Relaxed surfaces of BiSc2S2Zr (P-3m1)

Miller indices refer to the conventional cell with roughly a = 3.8 Å, c = 9.5 Å. A slab's termination, or an adsorbate's site, needn't be the most stable one. Unless it was free, the lattice is the bulk crystal's, which may come from another functional.

A (01-12) slab (3 Bi, 6 S, 6 Sc and 3 Zr atoms), relaxed in RPBE:
18
Lattice="3.8746 0 0 0 11.7956 0 0 0 21.0436" pbc="T T F"
Bi 0 0.007 7.222
S 0 4.169 7.738
S 0 7.746 7.71
Sc 1.937 2.392 7.759
Sc 1.937 9.538 7.921
Zr 1.937 5.94 8.224
S 1.937 9.659 10.346
Bi 1.937 1.909 10.522
Sc 0 4.251 10.488
Zr 0 7.807 10.522
Sc 0 11.363 10.555
S 1.937 5.955 10.697
Zr 1.937 9.673 12.82
Sc 1.937 6.075 13.123
Sc 1.937 1.426 13.284
S 0 7.867 13.333
S 0 11.445 13.305
Bi 0 3.811 13.821

A (01-12) slab with H added as an adsorbate (6 Bi, 1 H, 12 S, 12 Sc and 6 Zr atoms), relaxed in RPBE with the first 22 atoms held:
37
Lattice="7.7491 0 0 0 11.7956 0 0 0 21.0436" pbc="T T F"
Bi 0 0.007 5.972
Bi 3.875 0.007 5.972
Sc 1.937 2.392 6.509
Sc 5.812 2.392 6.509
S 0 4.169 6.488
S 3.875 4.169 6.488
S 0 7.746 6.46
S 3.875 7.746 6.46
Sc 1.937 9.538 6.671
Sc 5.812 9.538 6.671
Zr 1.937 5.94 6.974
Zr 5.812 5.94 6.974
S 1.937 9.659 9.096
S 5.812 9.659 9.096
Sc 0 4.251 9.238
Sc 3.875 4.251 9.238
Bi 1.937 1.909 9.272
Bi 5.812 1.909 9.272
Zr 0 7.807 9.272
Zr 3.875 7.807 9.272
S 1.937 5.955 9.447
S 5.812 5.955 9.447
Sc 3.88 11.357 9.279
Sc 7.744 11.357 9.279
Zr 5.812 9.671 11.573
Zr 1.937 9.659 11.749
Sc 1.937 6.102 11.878
Sc 5.812 6.069 11.878
Sc 1.937 1.421 12.044
Sc 5.812 1.462 12.034
S 3.901 7.846 12.032
S 7.723 7.846 12.032
S 3.899 11.478 11.992
S 7.724 11.478 11.992
Bi 0.013 3.819 12.59
Bi 3.861 3.819 12.59
H 1.937 9.705 13.641

A (01-12) slab with H added as an adsorbate (6 Bi, 1 H, 12 S, 12 Sc and 6 Zr atoms), relaxed in RPBE with the first 22 atoms held:
37
Lattice="7.7491 0 0 0 11.7956 0 0 0 21.0436" pbc="T T F"
Bi 0 0.007 5.972
Bi 3.875 0.007 5.972
Sc 1.937 2.392 6.509
Sc 5.812 2.392 6.509
S 0 4.169 6.488
S 3.875 4.169 6.488
S 0 7.746 6.46
S 3.875 7.746 6.46
Sc 1.937 9.538 6.671
Sc 5.812 9.538 6.671
Zr 1.937 5.94 6.974
Zr 5.812 5.94 6.974
S 1.937 9.659 9.096
S 5.812 9.659 9.096
Sc 0 4.251 9.238
Sc 3.875 4.251 9.238
Bi 1.937 1.909 9.272
Bi 5.812 1.909 9.272
Zr 0 7.807 9.272
Zr 3.875 7.807 9.272
S 1.937 5.955 9.447
S 5.812 5.955 9.447
Sc 3.879 11.375 9.188
Sc 7.745 11.376 9.188
Zr 5.81 9.584 11.533
Zr 1.939 9.777 11.671
S 4.051 11.478 11.808
S 7.573 11.477 11.807
Sc 5.812 6.021 11.881
Sc 1.937 6.139 11.874
Sc 5.812 1.613 12.033
Sc 1.937 1.099 12.134
S 3.879 7.864 12.092
S 7.744 7.866 12.091
Bi 0.091 3.797 12.592
Bi 3.783 3.796 12.591
H 1.937 10.976 13.286

A (01-12) slab with S added as an adsorbate (6 Bi, 13 S, 12 Sc and 6 Zr atoms), relaxed in RPBE with the first 22 atoms held:
37
Lattice="7.7491 0 0 0 11.7956 0 0 0 21.0436" pbc="T T F"
Bi 0 0.007 5.972
Bi 3.875 0.007 5.972
Sc 1.937 2.392 6.509
Sc 5.812 2.392 6.509
S 0 4.169 6.488
S 3.875 4.169 6.488
S 0 7.746 6.46
S 3.875 7.746 6.46
Sc 1.937 9.538 6.671
Sc 5.812 9.538 6.671
Zr 1.937 5.94 6.974
Zr 5.812 5.94 6.974
S 1.937 9.659 9.096
S 5.812 9.659 9.096
Sc 0 4.251 9.238
Sc 3.875 4.251 9.238
Bi 1.937 1.909 9.272
Bi 5.812 1.909 9.272
Zr 0 7.807 9.272
Zr 3.875 7.807 9.272
S 1.937 5.955 9.447
S 5.812 5.955 9.447
Sc 0 11.401 9.122
Sc 3.874 11.401 9.121
Zr 5.808 9.591 11.528
S 4.066 11.505 11.695
S 7.564 11.499 11.699
Zr 1.949 9.753 11.835
Sc 5.815 6.019 11.884
Sc 1.94 6.149 11.885
Sc 5.816 1.634 12.037
S 3.893 7.854 12.065
S 7.736 7.858 12.061
Sc 1.94 1.089 12.333
Bi 0.095 3.808 12.58
Bi 3.786 3.807 12.581
S 1.945 10.956 13.98

A (01-12) slab with S added as an adsorbate (6 Bi, 13 S, 12 Sc and 6 Zr atoms), relaxed in RPBE with the first 22 atoms held:
37
Lattice="7.7491 0 0 0 11.7956 0 0 0 21.0436" pbc="T T F"
Bi 0 0.007 5.972
Bi 3.875 0.007 5.972
Sc 1.937 2.392 6.509
Sc 5.812 2.392 6.509
S 0 4.169 6.488
S 3.875 4.169 6.488
S 0 7.746 6.46
S 3.875 7.746 6.46
Sc 1.937 9.538 6.671
Sc 5.812 9.538 6.671
Zr 1.937 5.94 6.974
Zr 5.812 5.94 6.974
S 1.937 9.659 9.096
S 5.812 9.659 9.096
Sc 0 4.251 9.238
Sc 3.875 4.251 9.238
Bi 1.937 1.909 9.272
Bi 5.812 1.909 9.272
Zr 0 7.807 9.272
Zr 3.875 7.807 9.272
S 1.937 5.955 9.447
S 5.812 5.955 9.447
Sc 0 11.409 9.086
Sc 3.874 11.382 9.264
Zr 2.064 9.585 11.544
Zr 5.684 9.586 11.544
S 0 11.284 11.627
Sc 1.955 6.101 11.88
Sc 5.795 6.101 11.88
S 0 7.896 12.027
S 3.874 11.465 12.048
S 3.875 7.806 12.152
Sc 1.676 1.404 12.423
Sc 6.073 1.404 12.425
Bi 0.001 3.957 12.368
Bi 3.877 3.779 12.485
S 0.001 1.218 14.235

A (01-12) slab (6 Bi, 12 S, 12 Sc and 6 Zr atoms), relaxed in RPBE with the first 22 atoms held:
36
Lattice="7.7491 0 0 0 11.7956 0 0 0 21.0436" pbc="T T F"
Bi 0 0.007 5.972
Bi 3.875 0.007 5.972
Sc 1.937 2.392 6.509
Sc 5.812 2.392 6.509
S 0 4.169 6.488
S 3.875 4.169 6.488
S 0 7.746 6.46
S 3.875 7.746 6.46
Sc 1.937 9.538 6.671
Sc 5.812 9.538 6.671
Zr 1.937 5.94 6.974
Zr 5.812 5.94 6.974
S 1.937 9.659 9.096
S 5.812 9.659 9.096
Sc 0 4.251 9.238
Sc 3.875 4.251 9.238
Bi 1.937 1.909 9.272
Bi 5.812 1.909 9.272
Zr 0 7.807 9.272
Zr 3.875 7.807 9.272
S 1.937 5.955 9.447
S 5.812 5.955 9.447
Sc 0 11.363 9.306
Sc 3.875 11.363 9.308
Zr 1.946 9.699 11.572
Zr 5.808 9.696 11.571
Sc 1.94 6.095 11.869
Sc 5.817 6.098 11.87
Sc 1.943 1.447 12.037
Sc 5.816 1.445 12.036
S 0.004 7.889 12.085
S 3.876 7.885 12.089
S 0.003 11.462 12.056
S 3.878 11.466 12.062
Bi 0.003 3.83 12.578
Bi 3.88 3.832 12.578
